Relaxed surfaces of MnTi7O16 (Pmm2)

Miller indices refer to the conventional cell with roughly a = 3.8 Å, b = 7.5 Å, c = 9.5 Å. A slab's termination, or an adsorbate's site, needn't be the most stable one. Unless it was free, the lattice is the bulk crystal's, which may come from another functional.

A (101) slab (3 Mn, 48 O and 21 Ti atoms, net moment 9 μB), relaxed in r2SCAN with the first 24 atoms held:
72
Lattice="7.5376 0 0 0 10.2249 0 0 0 24.0789" pbc="T T F"
O 1.884 0.482 9.62
O 5.653 0.482 9.62
O 3.769 5.582 9.615
O 0 5.728 9.673
Ti 3.769 7.406 10.338
Ti 1.866 2.334 10.354
Ti 5.672 2.334 10.354
Mn 0 7.496 10.374
O 0 2.738 10.514
O 3.769 2.697 10.498
O 1.865 7.78 10.487
O 5.673 7.78 10.487
O 1.874 4.181 11.086
O 5.664 4.181 11.086
O 0 9.232 11.062
O 3.769 9.246 11.067
Ti 3.769 4.523 11.222
Ti 1.895 9.624 11.217
Ti 5.643 9.624 11.217
Ti 0 4.624 11.262
O 1.861 1.25 11.951
O 5.676 1.25 11.951
O 3.769 6.362 11.951
O 0 6.458 11.989
O 1.863 1.971 6.134
O 5.673 1.971 6.134
O 3.768 7.082 6.109
O 7.536 7.212 6.22
O 3.769 4.112 6.725
O 0 4.151 6.707
Ti 1.862 3.607 6.917
Ti 5.679 3.608 6.918
Ti 3.77 8.675 6.929
O 1.857 9.193 6.851
O 5.681 9.193 6.85
Mn 0 8.818 7.035
O 3.769 0.437 7.488
O 0 0.408 7.56
Ti 1.901 0.815 7.598
Ti 5.634 0.816 7.597
O 1.882 5.545 7.556
O 5.655 5.545 7.555
Ti 3.767 5.903 7.577
Ti 7.536 6.02 7.602
O 1.866 2.705 8.463
O 5.675 2.705 8.463
O 0 7.831 8.502
O 3.771 7.789 8.457
O 3.767 4.134 13.125
O 1.893 9.258 13.104
O 5.64 9.258 13.104
O 7.535 4.283 13.165
Ti 1.866 0.929 13.992
Ti 5.674 0.928 13.992
O 0 1.347 14.017
Ti 3.769 6.004 13.98
Mn 0 6.077 13.969
O 1.867 6.365 14.032
O 5.671 6.366 14.033
O 3.769 1.297 14.06
Ti 1.889 8.338 14.626
Ti 5.646 8.337 14.626
Ti 3.768 3.248 14.674
Ti 7.536 3.344 14.702
O 0 7.779 14.795
O 3.769 7.823 14.807
O 1.871 2.744 14.868
O 5.667 2.744 14.868
O 1.835 9.954 15.437
O 5.705 9.954 15.437
O 3.77 4.864 15.466
O 0.001 4.974 15.47

A (101) slab with H2O added as an adsorbate (2 H, 3 Mn, 49 O and 21 Ti atoms, net moment 9 μB), relaxed in r2SCAN with the first 24 atoms held:
75
Lattice="7.5376 0 0 0 10.2249 0 0 0 24.0789" pbc="T T F"
O 1.863 1.971 6.134
O 5.673 1.971 6.134
O 3.768 7.082 6.109
O 7.536 7.212 6.22
O 3.769 4.112 6.725
O 0 4.151 6.707
Ti 1.862 3.607 6.917
Ti 5.679 3.608 6.918
Ti 3.77 8.675 6.929
O 1.857 9.193 6.851
O 5.681 9.193 6.85
Mn 0 8.818 7.035
O 3.769 0.437 7.488
O 0 0.408 7.56
Ti 1.901 0.815 7.598
Ti 5.634 0.816 7.597
O 1.882 5.545 7.556
O 5.655 5.545 7.555
Ti 3.767 5.903 7.577
Ti 7.536 6.02 7.602
O 1.866 2.705 8.463
O 5.675 2.705 8.463
O 0 7.831 8.502
O 3.771 7.789 8.457
O 1.884 0.475 9.613
O 5.645 0.481 9.58
O 3.763 5.572 9.563
O 7.535 5.704 9.619
Ti 1.882 2.193 10.425
Ti 5.662 2.265 10.442
Ti 3.755 7.329 10.41
Mn 0.002 7.447 10.411
O 3.767 2.631 10.484
O 0.004 2.663 10.514
O 1.861 7.719 10.51
O 5.673 7.737 10.47
O 1.877 4.149 11.044
O 5.658 4.134 11.04
O 3.764 9.207 11.02
Ti 3.749 4.504 11.09
Ti 0.012 4.568 11.077
O 7.535 9.188 11.072
Ti 5.63 9.62 11.082
Ti 1.9 9.594 11.253
O 1.898 1.188 12.003
O 5.656 1.174 11.978
O 3.785 6.263 11.952
O 7.524 6.363 11.957
O 3.762 4.016 13.047
O 5.58 9.193 13.024
O 7.528 4.167 13.074
O 1.927 9.199 13.128
Mn 0.013 6.002 13.809
O 1.869 6.235 13.944
Ti 1.904 0.665 14.025
Ti 5.654 0.765 14.015
O 0.016 1.245 13.983
Ti 3.761 5.869 13.955
O 5.681 6.208 13.958
O 3.777 1.14 14.125
Ti 0.031 3.102 14.504
O 7.511 7.691 14.542
Ti 5.64 8.189 14.483
Ti 3.757 3.125 14.577
O 3.801 7.681 14.713
O 5.692 2.639 14.795
O 1.864 2.658 14.818
Ti 1.896 8.082 14.936
O 3.761 4.721 15.42
O 0.076 4.914 15.444
O 5.753 9.779 15.394
O 1.803 9.826 15.505
H 0.752 5.297 16.03
O 1.742 7.25 16.579
H 1.47 7.76 17.348

A (101) slab with H2O added as an adsorbate (2 H, 3 Mn, 49 O and 21 Ti atoms, net moment 9 μB), relaxed in r2SCAN with the first 24 atoms held:
75
Lattice="7.5376 0 0 0 10.2249 0 0 0 24.0789" pbc="T T F"
O 3.77 4.864 6.113
O 0.001 4.974 6.109
O 1.835 9.954 6.142
O 5.705 9.954 6.142
O 1.871 2.744 6.711
O 5.667 2.744 6.711
O 0 7.779 6.784
O 3.769 7.823 6.772
Ti 3.768 3.248 6.904
Ti 7.536 3.344 6.877
Ti 1.889 8.338 6.953
Ti 5.646 8.337 6.953
O 3.769 1.297 7.519
O 1.867 6.365 7.547
O 5.671 6.366 7.546
Ti 1.866 0.929 7.587
Ti 5.674 0.928 7.587
O 0 1.347 7.562
Ti 3.769 6.004 7.599
Mn 0 6.077 7.61
O 7.535 4.283 8.414
O 3.767 4.134 8.454
O 1.893 9.258 8.475
O 5.64 9.258 8.475
O 1.876 1.257 9.601
O 5.664 1.25 9.579
O 3.764 6.36 9.565
O 0.004 6.47 9.561
Ti 3.764 4.572 10.409
Ti 7.536 4.689 10.394
Ti 1.893 9.72 10.442
Ti 5.636 9.691 10.445
O 1.875 4.225 10.49
O 5.66 4.21 10.461
O 0.001 9.284 10.494
O 3.763 9.299 10.511
O 0.002 2.758 11.042
O 5.67 7.81 11.033
Ti 5.674 2.331 11.095
O 3.766 2.727 11.06
Ti 3.757 7.406 11.089
Mn 7.537 7.51 11.095
O 1.863 7.806 11.051
Ti 1.866 2.342 11.163
O 3.786 5.66 11.948
O 7.513 5.786 11.899
O 1.889 0.565 11.988
O 5.636 0.558 11.972
O 5.675 2.778 13.05
O 3.784 7.884 13.039
O 7.518 7.925 13.018
O 1.867 2.793 13.122
O 1.876 5.656 13.907
Ti 3.753 6.024 13.943
Ti 7.537 6.142 13.943
O 7.531 0.526 14.02
Ti 5.628 0.95 14.017
Ti 1.891 0.987 14.025
O 5.652 5.684 13.977
O 3.76 0.554 14.113
Ti 5.674 3.74 14.545
Ti 3.756 8.783 14.548
Mn 0.004 8.924 14.478
Ti 1.862 3.759 14.709
O 1.848 9.296 14.669
O 5.674 9.29 14.689
O 3.785 4.234 14.762
O 7.517 4.281 14.807
O 0.031 7.319 15.333
O 5.669 2.127 15.421
O 3.694 7.185 15.422
O 1.844 2.104 15.476
H 2.575 5.656 16.558
O 1.947 4.92 16.651
H 1.097 5.348 16.814

A (101) slab with H2O added as an adsorbate (2 H, 3 Mn, 49 O and 21 Ti atoms, net moment 9 μB), relaxed in r2SCAN with the first 24 atoms held:
75
Lattice="7.5376 0 0 0 10.2249 0 0 0 24.0789" pbc="T T F"
O 1.863 1.971 6.134
O 5.673 1.971 6.134
O 3.768 7.082 6.109
O 7.536 7.212 6.22
O 3.769 4.112 6.725
O 0 4.151 6.707
Ti 1.862 3.607 6.917
Ti 5.679 3.608 6.918
Ti 3.77 8.675 6.929
O 1.857 9.193 6.851
O 5.681 9.193 6.85
Mn 0 8.818 7.035
O 3.769 0.437 7.488
O 0 0.408 7.56
Ti 1.901 0.815 7.598
Ti 5.634 0.816 7.597
O 1.882 5.545 7.556
O 5.655 5.545 7.555
Ti 3.767 5.903 7.577
Ti 7.536 6.02 7.602
O 1.866 2.705 8.463
O 5.675 2.705 8.463
O 0 7.831 8.502
O 3.771 7.789 8.457
O 1.889 0.474 9.61
O 5.644 0.482 9.587
O 3.761 5.572 9.565
O 0.004 5.705 9.614
Ti 1.877 2.233 10.443
Ti 5.671 2.26 10.447
Ti 3.765 7.333 10.409
Mn 0 7.439 10.42
O 3.768 2.631 10.498
O 0.006 2.666 10.515
O 1.865 7.724 10.506
O 5.672 7.744 10.468
O 5.661 4.141 11.03
O 3.765 9.211 11.037
O 1.88 4.144 11.051
Ti 3.763 4.511 11.095
Ti 0.004 4.599 11.091
O 0.001 9.191 11.07
Ti 5.636 9.625 11.1
Ti 1.898 9.614 11.173
O 3.802 6.269 11.949
O 1.882 1.167 12.001
O 5.666 1.173 11.983
O 7.506 6.373 11.952
O 5.617 9.179 13.042
O 3.785 4.028 13.055
O 7.521 4.177 13.063
O 1.912 9.164 13.119
Mn 0.004 5.953 13.876
O 1.873 6.24 13.879
Ti 1.874 0.752 14.047
Ti 5.683 0.783 14.043
O 0.006 1.215 14.039
Ti 3.749 5.871 13.952
O 5.673 6.224 13.988
O 3.774 1.164 14.108
Ti 5.646 8.193 14.512
Ti 3.767 3.127 14.584
Ti 0.012 3.236 14.586
O 7.527 7.657 14.674
Ti 1.886 8.181 14.686
O 1.871 2.645 14.797
O 5.676 2.652 14.812
O 3.784 7.682 14.754
O 3.713 4.744 15.433
O 0.075 4.878 15.402
O 5.722 9.782 15.417
O 1.834 9.814 15.477
H 1.132 6.254 16.411
O 1.791 6.957 16.574
H 2.618 6.473 16.704

A (101) slab with H2O added as an adsorbate (2 H, 3 Mn, 49 O and 21 Ti atoms, net moment 9 μB), relaxed in r2SCAN with the first 24 atoms held:
75
Lattice="7.5376 0 0 0 10.2249 0 0 0 24.0789" pbc="T T F"
O 3.77 4.864 6.113
O 0.001 4.974 6.109
O 1.835 9.954 6.142
O 5.705 9.954 6.142
O 1.871 2.744 6.711
O 5.667 2.744 6.711
O 0 7.779 6.784
O 3.769 7.823 6.772
Ti 3.768 3.248 6.904
Ti 7.536 3.344 6.877
Ti 1.889 8.338 6.953
Ti 5.646 8.337 6.953
O 3.769 1.297 7.519
O 1.867 6.365 7.547
O 5.671 6.366 7.546
Ti 1.866 0.929 7.587
Ti 5.674 0.928 7.587
O 0 1.347 7.562
Ti 3.769 6.004 7.599
Mn 0 6.077 7.61
O 7.535 4.283 8.414
O 3.767 4.134 8.454
O 1.893 9.258 8.475
O 5.64 9.258 8.475
O 1.887 1.245 9.561
O 5.653 1.245 9.561
O 3.769 6.373 9.605
O 0 6.474 9.583
Ti 3.766 4.614 10.422
Ti 7.535 4.706 10.41
Ti 1.896 9.676 10.428
Ti 5.636 9.676 10.429
O 1.878 4.238 10.472
O 5.657 4.239 10.473
O 3.767 9.29 10.54
O 7.536 9.255 10.49
O 3.768 2.726 11.028
O 7.537 2.76 10.973
Ti 1.869 2.347 11.059
Ti 5.669 2.347 11.059
Mn 0 7.497 11.132
O 1.865 7.808 11.085
O 5.67 7.807 11.085
Ti 3.769 7.398 11.194
O 1.854 0.575 11.932
O 5.676 0.575 11.932
O 7.535 5.768 11.941
O 3.765 5.648 12.002
O 1.841 2.798 13.025
O 5.697 2.797 13.025
O 7.536 7.904 13.049
O 3.768 7.875 13.136
O 3.765 0.54 13.908
Ti 1.908 0.933 13.922
Ti 5.621 0.934 13.921
O 7.535 0.527 13.963
Ti 7.533 6.147 14.029
O 1.878 5.67 14.056
O 5.654 5.67 14.056
Ti 3.764 6.067 14.051
Ti 1.868 3.71 14.549
Ti 5.668 3.711 14.549
Mn 7.536 8.945 14.481
Ti 3.768 8.82 14.705
O 1.844 9.323 14.686
O 5.687 9.322 14.684
O 3.766 4.201 14.77
O 7.535 4.228 14.808
O 1.929 2.069 15.391
O 5.598 2.069 15.391
O 7.533 7.363 15.367
O 3.764 7.206 15.504
H 2.999 0.407 16.619
H 4.522 0.428 16.605
O 3.769 10.043 16.609

A (101) slab (3 Mn, 48 O and 21 Ti atoms, net moment 9 μB), relaxed in r2SCAN with the first 24 atoms held:
72
Lattice="7.5376 0 0 0 10.2249 0 0 0 24.0789" pbc="T T F"
O 1.863 1.971 6.134
O 5.673 1.971 6.134
O 3.768 7.082 6.109
O 7.536 7.212 6.22
O 3.769 4.112 6.725
O 0 4.151 6.707
Ti 1.862 3.607 6.917
Ti 5.679 3.608 6.918
Ti 3.77 8.675 6.929
O 1.857 9.193 6.851
O 5.681 9.193 6.85
Mn 0 8.818 7.035
O 3.769 0.437 7.488
O 0 0.408 7.56
Ti 1.901 0.815 7.598
Ti 5.634 0.816 7.597
O 1.882 5.545 7.556
O 5.655 5.545 7.555
Ti 3.767 5.903 7.577
Ti 7.536 6.02 7.602
O 1.866 2.705 8.463
O 5.675 2.705 8.463
O 0 7.831 8.502
O 3.771 7.789 8.457
O 1.89 0.482 9.584
O 5.646 0.482 9.583
O 3.768 5.569 9.576
O 0.001 5.699 9.622
Ti 1.874 2.258 10.446
Ti 5.669 2.259 10.445
Ti 3.772 7.319 10.424
Mn 0.002 7.427 10.428
O 3.77 2.636 10.502
O 0.002 2.668 10.52
O 1.867 7.722 10.485
O 5.674 7.721 10.485
O 0.001 9.192 11.044
O 3.77 9.211 11.015
O 1.879 4.141 11.057
O 5.66 4.141 11.055
Ti 3.769 4.518 11.117
Ti 0.001 4.61 11.114
Ti 1.899 9.618 11.094
Ti 5.639 9.62 11.094
O 1.882 1.154 11.977
O 5.662 1.154 11.976
O 3.772 6.267 11.975
O 0.002 6.371 11.974
O 1.905 9.142 13.039
O 5.633 9.142 13.039
O 3.771 4.014 13.07
O 7.536 4.161 13.076
Ti 1.867 0.747 14.028
Ti 5.68 0.747 14.029
O 0.003 1.169 14.012
Ti 3.771 5.824 14.025
Mn 0.002 5.91 13.95
O 1.869 6.198 14.007
O 5.672 6.199 14.009
O 3.771 1.123 14.076
Ti 1.891 8.171 14.522
Ti 5.648 8.17 14.522
Ti 3.77 3.076 14.581
Ti 0.001 3.193 14.586
O 0.002 7.629 14.723
O 3.771 7.67 14.748
O 1.87 2.598 14.794
O 5.672 2.599 14.794
O 0.003 4.802 15.416
O 1.833 9.759 15.417
O 5.712 9.759 15.415
O 3.772 4.673 15.452

A (101) slab with NH3 added as an adsorbate (3 H, 3 Mn, 1 N, 48 O and 21 Ti atoms, net moment 9 μB), relaxed in r2SCAN with the first 24 atoms held:
76
Lattice="7.5376 0 0 0 10.2249 0 0 0 24.0789" pbc="T T F"
O 1.863 1.971 6.134
O 5.673 1.971 6.134
O 3.768 7.082 6.109
O 7.536 7.212 6.22
O 3.769 4.112 6.725
O 0 4.151 6.707
Ti 1.862 3.607 6.917
Ti 5.679 3.608 6.918
Ti 3.77 8.675 6.929
O 1.857 9.193 6.851
O 5.681 9.193 6.85
Mn 0 8.818 7.035
O 3.769 0.437 7.488
O 0 0.408 7.56
Ti 1.901 0.815 7.598
Ti 5.634 0.816 7.597
O 1.882 5.545 7.556
O 5.655 5.545 7.555
Ti 3.767 5.903 7.577
Ti 7.536 6.02 7.602
O 1.866 2.705 8.463
O 5.675 2.705 8.463
O 0 7.831 8.502
O 3.771 7.789 8.457
O 1.888 0.486 9.577
O 5.648 0.486 9.577
O 3.768 5.572 9.576
O 0.001 5.695 9.639
Ti 1.87 2.273 10.437
Ti 5.674 2.272 10.439
Ti 3.772 7.324 10.425
Mn 0.002 7.418 10.427
O 3.77 2.647 10.497
O 0.002 2.671 10.529
O 1.866 7.723 10.479
O 5.673 7.723 10.48
O 0 9.195 11.039
O 3.77 9.214 11.006
O 1.879 4.142 11.07
O 5.661 4.143 11.066
Ti 3.769 4.524 11.113
Ti 1.895 9.615 11.077
Ti 5.642 9.617 11.079
Ti -0.001 4.617 11.17
O 1.886 1.154 11.964
O 5.658 1.155 11.965
O 3.771 6.281 11.978
O 0.002 6.388 11.981
O 1.91 9.148 13.031
O 5.63 9.149 13.031
O 3.775 4.046 13.057
O 7.535 4.186 13.129
Ti 1.867 0.77 13.979
Ti 5.68 0.766 13.987
O 3.773 1.124 14.047
O 0.002 1.203 13.981
Ti 3.771 5.846 14.031
Mn 0.003 5.91 13.975
O 1.871 6.223 14.025
O 5.669 6.22 14.03
Ti 3.771 3.085 14.545
Ti 1.883 8.196 14.523
Ti 5.654 8.192 14.522
Ti 7.537 3.176 14.704
O 0.002 7.655 14.741
O 1.898 2.605 14.758
O 5.646 2.605 14.771
O 3.769 7.695 14.766
O 3.766 4.672 15.45
O 1.803 9.8 15.408
O 5.735 9.794 15.408
O 0.007 4.843 15.455
H 0.351 1.366 16.785
N 0.054 2.339 16.802
H 6.687 2.384 17.255
H 0.719 2.863 17.357

A (101) slab with NH3 added as an adsorbate (3 H, 3 Mn, 1 N, 48 O and 21 Ti atoms, net moment 9 μB), relaxed in r2SCAN with the first 24 atoms held:
76
Lattice="7.5376 0 0 0 10.2249 0 0 0 24.0789" pbc="T T F"
O 3.77 4.864 6.113
O 0.001 4.974 6.109
O 1.835 9.954 6.142
O 5.705 9.954 6.142
O 1.871 2.744 6.711
O 5.667 2.744 6.711
O 0 7.779 6.784
O 3.769 7.823 6.772
Ti 3.768 3.248 6.904
Ti 7.536 3.344 6.877
Ti 1.889 8.338 6.953
Ti 5.646 8.337 6.953
O 3.769 1.297 7.519
O 1.867 6.365 7.547
O 5.671 6.366 7.546
Ti 1.866 0.929 7.587
Ti 5.674 0.928 7.587
O 0 1.347 7.562
Ti 3.769 6.004 7.599
Mn 0 6.077 7.61
O 7.535 4.283 8.414
O 3.767 4.134 8.454
O 1.893 9.258 8.475
O 5.64 9.258 8.475
O 1.883 1.247 9.562
O 5.656 1.247 9.564
O 3.769 6.374 9.6
O 0.001 6.476 9.579
Ti 3.768 4.616 10.42
Ti 7.535 4.709 10.408
Ti 1.899 9.684 10.431
Ti 5.635 9.686 10.434
O 1.877 4.24 10.471
O 5.658 4.24 10.472
O 3.767 9.295 10.534
O 7.536 9.269 10.497
O 3.768 2.728 11.022
O 7.536 2.761 10.982
Ti 5.668 2.349 11.062
Ti 1.871 2.352 11.059
Mn 7.536 7.504 11.125
O 1.864 7.813 11.078
O 5.67 7.811 11.073
Ti 3.769 7.402 11.186
O 1.875 0.583 11.942
O 5.658 0.582 11.944
O 7.535 5.776 11.937
O 3.768 5.65 11.997
O 1.852 2.814 13.022
O 5.684 2.813 13.024
O 7.529 7.919 13.032
O 3.772 7.881 13.118
Ti 1.902 0.961 13.933
Ti 5.626 0.967 13.949
O 3.767 0.57 13.98
O 7.535 0.557 13.966
Ti 3.767 6.096 14.044
Ti -0.001 6.169 14.02
O 1.881 5.699 14.054
O 5.657 5.7 14.058
Ti 1.873 3.739 14.539
Ti 5.67 3.744 14.539
Mn -0.001 8.966 14.457
O 1.839 9.332 14.649
Ti 3.771 8.852 14.687
O 5.694 9.335 14.669
O 3.769 4.225 14.771
O 0.002 4.263 14.797
O 1.906 2.108 15.394
O 5.638 2.116 15.396
O 0.004 7.39 15.359
O 3.764 7.228 15.5
H 3.224 0.544 16.647
N 3.706 9.875 16.721
H 4.637 10.062 17.079
H 3.215 9.301 17.396

A (101) slab with NH3 added as an adsorbate (3 H, 3 Mn, 1 N, 48 O and 21 Ti atoms, net moment 9 μB), relaxed in r2SCAN with the first 24 atoms held:
76
Lattice="7.5376 0 0 0 10.2249 0 0 0 24.0789" pbc="T T F"
O 3.77 4.864 6.113
O 0.001 4.974 6.109
O 1.835 9.954 6.142
O 5.705 9.954 6.142
O 1.871 2.744 6.711
O 5.667 2.744 6.711
O 0 7.779 6.784
O 3.769 7.823 6.772
Ti 3.768 3.248 6.904
Ti 7.536 3.344 6.877
Ti 1.889 8.338 6.953
Ti 5.646 8.337 6.953
O 3.769 1.297 7.519
O 1.867 6.365 7.547
O 5.671 6.366 7.546
Ti 1.866 0.929 7.587
Ti 5.674 0.928 7.587
O 0 1.347 7.562
Ti 3.769 6.004 7.599
Mn 0 6.077 7.61
O 7.535 4.283 8.414
O 3.767 4.134 8.454
O 1.893 9.258 8.475
O 5.64 9.258 8.475
O 1.878 1.259 9.595
O 5.662 1.252 9.574
O 3.767 6.363 9.567
O 0.002 6.474 9.564
Ti 3.763 4.58 10.414
Ti 0.001 4.7 10.398
Ti 1.892 9.726 10.44
Ti 5.635 9.693 10.444
O 1.876 4.233 10.488
O 5.66 4.223 10.466
O 0 9.286 10.493
O 3.763 9.303 10.514
O 0.002 2.763 11.027
O 5.67 7.815 11.04
Ti 5.675 2.338 11.082
O 3.767 2.731 11.053
Ti 3.752 7.409 11.09
Mn -0.001 7.516 11.097
O 1.862 7.809 11.05
Ti 1.867 2.347 11.156
O 7.526 5.791 11.909
O 1.888 0.569 11.982
O 5.641 0.568 11.968
O 3.773 5.668 11.96
O 5.677 2.794 13.033
O 3.776 7.9 13.037
O 7.529 7.943 13.018
O 1.866 2.802 13.107
O 7.535 0.555 14.016
Ti 1.897 1.018 14.021
Ti 5.633 0.974 14.005
O 1.879 5.689 13.972
O 5.654 5.717 13.99
Ti 3.764 6.059 13.963
Ti 7.535 6.176 13.96
O 3.765 0.586 14.098
Ti 5.671 3.761 14.52
Ti 3.759 8.817 14.536
Mn 0.009 8.957 14.469
Ti 1.855 3.795 14.694
O 3.792 4.251 14.745
O 1.852 9.321 14.667
O 5.68 9.321 14.677
O 7.513 4.294 14.779
O 0.02 7.36 15.338
O 5.667 2.158 15.413
O 3.729 7.233 15.425
O 1.856 2.123 15.474
H 2.463 5.617 16.719
N 1.952 4.738 16.764
H 1.028 4.938 17.13
H 2.428 4.124 17.414

A (101) slab with NH3 added as an adsorbate (3 H, 3 Mn, 1 N, 48 O and 21 Ti atoms, net moment 9 μB), relaxed in r2SCAN with the first 24 atoms held:
76
Lattice="7.5376 0 0 0 10.2249 0 0 0 24.0789" pbc="T T F"
O 3.77 4.864 6.113
O 0.001 4.974 6.109
O 1.835 9.954 6.142
O 5.705 9.954 6.142
O 1.871 2.744 6.711
O 5.667 2.744 6.711
O 0 7.779 6.784
O 3.769 7.823 6.772
Ti 3.768 3.248 6.904
Ti 7.536 3.344 6.877
Ti 1.889 8.338 6.953
Ti 5.646 8.337 6.953
O 3.769 1.297 7.519
O 1.867 6.365 7.547
O 5.671 6.366 7.546
Ti 1.866 0.929 7.587
Ti 5.674 0.928 7.587
O 0 1.347 7.562
Ti 3.769 6.004 7.599
Mn 0 6.077 7.61
O 7.535 4.283 8.414
O 3.767 4.134 8.454
O 1.893 9.258 8.475
O 5.64 9.258 8.475
O 1.876 1.253 9.569
O 5.666 1.251 9.568
O 3.765 6.377 9.586
O 0.005 6.486 9.575
Ti 3.781 4.605 10.424
Ti 7.531 4.769 10.384
Ti 1.889 9.66 10.404
Ti 5.643 9.694 10.442
O 1.875 4.249 10.467
O 5.662 4.25 10.463
O 0 9.293 10.538
O 3.764 9.298 10.514
Ti 1.854 2.388 11.04
O 3.769 2.743 11.017
O 0 2.761 11.008
Ti 5.678 2.356 11.065
Ti 3.777 7.403 11.133
O 1.869 7.827 11.105
O 5.666 7.821 11.078
Mn 7.531 7.525 11.233
O 1.896 0.587 11.948
O 7.522 5.773 11.945
O 5.627 0.597 11.955
O 3.773 5.668 11.991
O 1.891 2.821 13.044
O 5.668 2.841 13.027
O 3.81 7.901 13.079
O 7.507 7.961 13.055
Ti 1.884 0.886 13.817
O 7.531 0.591 13.944
O 3.759 0.63 14.021
Ti 5.64 1.003 13.963
O 1.869 5.701 14.006
Ti 3.779 6.102 14.043
Ti 7.513 6.289 14.002
O 5.64 5.74 14.069
Ti 1.838 3.838 14.493
Ti 5.679 3.775 14.539
Ti 3.791 8.862 14.565
O 1.896 9.364 14.636
O 3.741 4.254 14.784
O 7.534 4.271 14.786
Mn 7.533 9.094 14.799
O 5.645 9.408 14.762
O 5.675 2.166 15.402
O 0.016 7.372 15.423
O 1.765 2.116 15.462
O 3.735 7.291 15.464
H 1.145 1.694 16.087
N 0.119 9.909 16.519
H 6.701 9.952 16.872
H 0.599 9.22 17.097

A (101) slab with NH3 added as an adsorbate (3 H, 3 Mn, 1 N, 48 O and 21 Ti atoms, net moment 9 μB), relaxed in r2SCAN with the first 24 atoms held:
76
Lattice="7.5376 0 0 0 10.2249 0 0 0 24.0789" pbc="T T F"
O 3.77 4.864 6.113
O 0.001 4.974 6.109
O 1.835 9.954 6.142
O 5.705 9.954 6.142
O 1.871 2.744 6.711
O 5.667 2.744 6.711
O 0 7.779 6.784
O 3.769 7.823 6.772
Ti 3.768 3.248 6.904
Ti 7.536 3.344 6.877
Ti 1.889 8.338 6.953
Ti 5.646 8.337 6.953
O 3.769 1.297 7.519
O 1.867 6.365 7.547
O 5.671 6.366 7.546
Ti 1.866 0.929 7.587
Ti 5.674 0.928 7.587
O 0 1.347 7.562
Ti 3.769 6.004 7.599
Mn 0 6.077 7.61
O 7.535 4.283 8.414
O 3.767 4.134 8.454
O 1.893 9.258 8.475
O 5.64 9.258 8.475
O 1.874 1.249 9.563
O 5.666 1.248 9.565
O 3.769 6.37 9.582
O 0.001 6.486 9.592
Ti 3.768 4.595 10.425
Ti 7.535 4.741 10.401
Ti 1.893 9.682 10.432
Ti 5.639 9.685 10.436
O 1.873 4.245 10.469
O 5.663 4.245 10.471
O 3.767 9.286 10.511
O 7.536 9.284 10.528
O 3.768 2.734 11.01
O 7.537 2.759 11.001
Ti 1.86 2.355 11.055
Ti 5.677 2.352 11.06
Ti 3.77 7.394 11.124
O 1.865 7.818 11.09
O 5.67 7.816 11.084
Mn 7.536 7.518 11.192
O 1.905 0.589 11.944
O 5.625 0.587 11.946
O 3.765 5.654 11.988
O 7.534 5.782 11.952
O 1.876 2.821 13.022
O 5.667 2.821 13.024
O 3.776 7.878 13.06
O 7.529 7.958 13.083
O 7.535 0.545 13.932
Ti 1.897 0.972 13.925
Ti 5.64 0.978 13.943
O 3.767 0.602 14.041
O 1.879 5.707 14.048
Ti 3.761 6.069 14.042
Ti 7.532 6.215 14.014
O 5.649 5.711 14.055
Ti 1.851 3.747 14.539
Ti 5.68 3.752 14.539
Ti 3.771 8.837 14.533
Mn 0.001 9.005 14.638
O 1.882 9.351 14.665
O 5.653 9.355 14.689
O 3.763 4.233 14.787
O 7.534 4.271 14.784
O 1.81 2.116 15.394
O 5.704 2.126 15.396
O 0.002 7.355 15.416
O 3.757 7.279 15.456
H 0.522 0.52 16.501
N 0.049 9.842 16.523
H 6.642 9.974 16.865
H 0.548 9.197 17.123

A (101) slab (3 Mn, 48 O and 21 Ti atoms, net moment 9 μB), relaxed in r2SCAN with the first 24 atoms held:
72
Lattice="7.5376 0 0 0 10.2249 0 0 0 24.0789" pbc="T T F"
O 3.77 4.864 6.113
O 0.001 4.974 6.109
O 1.835 9.954 6.142
O 5.705 9.954 6.142
O 1.871 2.744 6.711
O 5.667 2.744 6.711
O 0 7.779 6.784
O 3.769 7.823 6.772
Ti 3.768 3.248 6.904
Ti 7.536 3.344 6.877
Ti 1.889 8.338 6.953
Ti 5.646 8.337 6.953
O 3.769 1.297 7.519
O 1.867 6.365 7.547
O 5.671 6.366 7.546
Ti 1.866 0.929 7.587
Ti 5.674 0.928 7.587
O 0 1.347 7.562
Ti 3.769 6.004 7.599
Mn 0 6.077 7.61
O 7.535 4.283 8.414
O 3.767 4.134 8.454
O 1.893 9.258 8.475
O 5.64 9.258 8.475
O 5.663 1.25 9.574
O 1.877 1.25 9.573
O 3.769 6.365 9.577
O 0 6.475 9.573
Ti 3.766 4.591 10.424
Ti 7.535 4.707 10.407
Ti 1.897 9.696 10.442
Ti 5.636 9.696 10.443
O 1.875 4.234 10.474
O 5.66 4.234 10.475
O 3.767 9.297 10.518
O 7.536 9.282 10.499
O 3.768 2.729 11.028
O 7.536 2.761 11.011
Ti 1.866 2.342 11.082
Ti 5.672 2.342 11.083
Ti 3.769 7.396 11.115
Mn -0.001 7.51 11.113
O 1.864 7.812 11.057
O 5.671 7.812 11.058
O 7.534 5.788 11.926
O 1.892 0.581 11.963
O 5.638 0.58 11.963
O 3.766 5.664 11.977
O 1.871 2.819 13.039
O 5.666 2.819 13.04
O 0.003 7.941 13.029
O 3.769 7.9 13.054
O 7.534 0.571 13.989
Ti 1.894 0.992 13.996
Ti 5.634 0.993 13.997
O 1.881 5.722 14.023
O 5.651 5.722 14.024
Ti 3.765 6.084 14.031
Ti 7.534 6.189 14.005
O 3.765 0.603 14.084
Ti 1.862 3.768 14.546
Ti 5.673 3.769 14.546
Ti 3.766 8.841 14.543
Mn 7.535 8.972 14.469
O 1.85 9.343 14.662
O 5.68 9.342 14.66
O 3.766 4.255 14.776
O 7.535 4.294 14.777
O 1.851 2.158 15.411
O 5.677 2.158 15.412
O 3.764 7.276 15.444
O 7.532 7.396 15.351
